Orthorhombic Cs2SnBr2Cl2I2 from first principles

This crystal was modelled from Cs2SnBr4I2 (Immm; itself a constructed crystal) by replacing 50% of the Br by Cl in an ordered pattern.

Method
r2SCAN: meta-GGA DFT (our DFT code), gave the structure
HSE06: hybrid DFT (VASP), at the r2SCAN geometry
PBEsol: plane-wave DFT (our DFT code), relaxed for itself

Computing times, on virtual CPUs of a shared AMD EPYC server
Method | k-points | One run
r2SCAN (our DFT code) | 4×4×4 | 74 s on 1 CPU
PBEsol (our DFT code) | 4×4×4 | 42 s on 1 CPU
r2SCAN+D3(BJ)-ATM+SOC (our DFT code) | 4×4×4 | 79 s on 2 CPUs
TASK (VASP) | 4×4×4 | not given
revM11 (VASP) | 2×2×2 | not given
HSE06 (VASP) | 2×2×2 | not given
One run is the wall time to compute the 9-atom cell from scratch, at fixed geometry with those k-points, plus any analysis of its bands, orbitals and charges, which differs between methods.

Spin-orbit coupling is left out of the properties listed below, though the crystal holds I. The formation energy's elemental references include the Br2 molecule and the I2 molecule.

Structure
The crystal is orthorhombic (Fmmm). Its primitive cell in POSCAR format:
Cs2SnBr2Cl2I2
1.0
-3.9803 3.9803 5.3793
3.9803 -3.9803 5.3793
4.0621 4.0621 -5.3793
Cl Br Sn I Cs
2 2 1 2 2
Direct
0.2204 0.2796 0.5
0.7796 0.7204 0.5
0.7701 0.2701 0.0401
0.2299 0.7299 0.9599
0 0.5 0.5
0.2641 0.7641 0.5
0.7359 0.2359 0.5
0.25 0.25 0
0.75 0.75 0

Properties
Property | r2SCAN | HSE06 | PBEsol
Band gap (eV) | 1.33 | 1.95 | 0.79
Formation energy (eV/atom) | −1.522 | n/a | −1.374
Volume per atom (Å³) | 38.66 | n/a | 36.67
Mean static permittivity | 6.9 | n/a | n/a
Harmonic-mean electron mass (m_e) | 0.412 | n/a | 0.334
Long-wavelength refractive index | 1.82 | n/a | n/a

In r2SCAN the gap is direct; the valence edge is mainly I p and Br p. revM11 typically makes a semiconductor's gap 4.3 eV too wide. The hybrid revM11 in the program VASP disagrees on the band gap, giving 6.41 eV.

Stability
At 0 K, r2SCAN finds a vibration that is very soft or unstable.